Relaxed point defects in Cs3Re3S4I4 (Fm-3m)

Each is one defect in a periodic cell, named by the atoms that it adds and removes. Nearby atoms may have rearranged, and its site needn't be the most stable one. Unless it was free, the lattice is the bulk crystal's, which may come from another functional.

One interstitial H atom (Cs12HI16Re12S16, charge +1), loosely relaxed in r2SCAN+rVV10:
57
Lattice="-7.8982 0 -7.8982 -7.8982 7.8982 0 7.8982 7.8982 -15.7963" pbc="T T T"
S -1.699 9.609 -22
S -6.202 14.093 -21.988
Re -0.005 7.908 -21.857
H -5.102 13.004 -20.91
I -4.091 12.004 -19.923
I -0.011 7.93 -19.074
S -6.185 9.622 -17.523
S -1.698 14.101 -17.509
Cs -3.962 3.942 -15.772
Re -6.053 7.916 -15.816
I -3.257 7.931 -15.834
I 3.285 7.939 -15.838
Re 6.072 7.911 -15.809
Re -7.89 9.747 -15.812
I -0.008 11.18 -15.824
I -7.898 12.546 -15.815
Re -0.005 13.96 -15.806
Cs -3.995 11.867 -15.673
S -6.173 6.213 -14.111
S -9.586 9.614 -14.107
S -6.185 9.615 -14.109
S -1.712 14.106 -14.107
Re -7.883 7.912 -13.976
I 0.002 7.913 -12.548
Cs -7.836 3.977 -11.872
Cs 3.902 7.77 -11.87
Cs -11.813 7.946 -11.864
I -3.955 3.94 -11.832
Cs -0.044 3.942 -11.841
Cs -3.961 7.876 -11.842
I -4.018 11.82 -11.816
Cs -0.208 11.825 -11.825
I -7.888 7.9 -11.177
Re 0.007 7.912 -9.749
S -6.177 1.696 -9.592
S -1.691 6.208 -9.613
S 1.712 6.208 -9.616
S -1.707 9.609 -9.61
Re -7.884 1.838 -7.902
I 0.009 3.28 -7.901
Cs -3.917 3.965 -7.945
I -7.887 4.626 -7.903
Re 0.015 6.078 -7.911
Re -13.951 7.899 -7.898
I -11.167 7.882 -7.883
I -4.62 7.893 -7.894
Re -1.822 7.908 -7.908
S -6.188 1.705 -6.196
S -1.685 6.206 -6.205
I -7.888 7.908 -4.627
Cs -3.902 0.183 -3.966
Cs -7.717 4.012 -4.01
I -3.883 4.008 -4.017
Re -7.884 7.903 -1.838
S -1.676 1.719 -1.718
S -6.188 6.198 -1.704
Cs -3.904 3.964 -0.195

One interstitial H atom (Cs12HI16Re12S16, charge -1), loosely relaxed in r2SCAN+rVV10:
57
Lattice="-7.8982 0 -7.8982 -7.8982 7.8982 0 7.8982 7.8982 -15.7963" pbc="T T T"
S -1.864 9.653 -22.029
S -6.41 14.074 -21.93
Re -0.204 7.909 -21.841
I -4.017 11.902 -19.788
Cs -0.008 11.865 -19.732
I -0.185 7.913 -19.043
S -6.227 9.656 -17.544
S -1.83 14.139 -17.544
I -3.256 7.97 -15.854
I 3.134 8.028 -15.941
Cs -4.037 11.932 -15.864
Cs -3.945 3.949 -15.779
Re 5.927 7.945 -15.838
Re -6.044 7.957 -15.84
Re -7.905 9.761 -15.813
I -0.145 11.165 -15.788
I -7.948 12.557 -15.803
Re -0.184 13.967 -15.783
S -6.124 6.251 -14.13
S -9.583 9.607 -14.083
S -6.171 9.658 -14.135
S -1.929 14.132 -14.126
Re -7.848 7.931 -13.984
I -0.064 7.906 -12.545
Cs 3.84 7.968 -11.934
Cs -0.101 11.873 -11.856
I -3.936 3.947 -11.827
Cs -0.014 3.948 -11.832
Cs -7.843 3.956 -11.832
Cs -3.955 7.898 -11.817
I -4.007 11.84 -11.828
Cs -11.689 7.889 -11.539
I -7.777 7.92 -11.223
Re -0.009 7.927 -9.747
S -1.688 6.199 -9.585
S 1.723 6.249 -9.639
S -1.734 9.61 -9.596
S -6.242 1.676 -9.53
I -9.883 7.981 -7.971
Re -8.006 1.846 -7.884
I 0.133 3.35 -7.896
Cs -3.787 3.646 -7.865
Cs -11.711 4.308 -7.918
I -7.822 4.61 -7.887
Re 0.049 6.104 -7.911
Re -1.815 7.904 -7.886
H -12.477 7.829 -7.765
I -4.599 7.845 -7.815
Re -14.136 7.871 -7.826
S -1.636 6.207 -6.186
S -6.349 1.677 -6.132
I -7.76 7.912 -4.582
Cs -11.657 7.931 -4.358
I -3.939 3.998 -3.985
Re -7.986 7.909 -1.821
S -1.769 1.748 -1.743
S -6.313 6.174 -1.634

One interstitial H atom (Cs12HI16Re12S16, atomic moments summing to 0.8 μB), loosely relaxed in r2SCAN+rVV10:
57
Lattice="-7.8982 0 -7.8982 -7.8982 7.8982 0 7.8982 7.8982 -15.7963" pbc="T T T"
S -1.783 9.648 -22.022
S -6.313 14.089 -21.961
Re -0.113 7.917 -21.852
I -3.998 11.897 -19.78
Cs -0.043 11.861 -19.737
I -0.108 7.92 -19.061
S -6.227 9.639 -17.524
S -1.769 14.139 -17.534
I 3.197 7.999 -15.895
Cs -3.936 3.973 -15.799
Re -6.058 7.938 -15.821
Re 5.994 7.946 -15.831
I -3.268 7.96 -15.847
Re -7.912 9.752 -15.801
I -0.093 11.185 -15.796
Cs -4.017 11.91 -15.839
I -7.939 12.548 -15.799
Re -0.105 13.975 -15.795
S -6.148 6.233 -14.113
S -9.594 9.604 -14.078
S -6.187 9.64 -14.117
S -1.836 14.137 -14.126
Re -7.869 7.92 -13.968
I -0.044 7.913 -12.532
Cs -3.935 7.917 -11.855
Cs 3.871 7.948 -11.904
I -3.985 11.867 -11.856
Cs -0.078 11.874 -11.856
I -3.945 3.947 -11.826
Cs -7.86 3.962 -11.835
Cs -0.002 3.962 -11.843
Cs -11.816 7.899 -11.795
I -7.813 7.914 -11.18
Re -0.015 7.918 -9.736
S -6.192 1.687 -9.556
S -1.7 6.196 -9.584
S 1.708 6.232 -9.622
S -1.737 9.605 -9.588
I -10.304 8.004 -8.013
Re -7.946 1.859 -7.896
I 0.078 3.302 -7.887
Cs -3.918 3.912 -7.876
Cs -11.855 4.038 -7.912
I -7.872 4.641 -7.895
Re 0.027 6.087 -7.9
Re -14.072 7.887 -7.857
I -4.624 7.876 -7.854
Re -1.828 7.9 -7.881
H -12.277 7.825 -7.775
S -6.262 1.691 -6.166
S -1.661 6.199 -6.178
I -7.859 7.912 -4.62
Cs -3.946 0.029 -4.034
I -3.973 3.975 -3.96
Re -7.938 7.919 -1.838
S -1.719 1.752 -1.737
S -6.247 6.197 -1.664
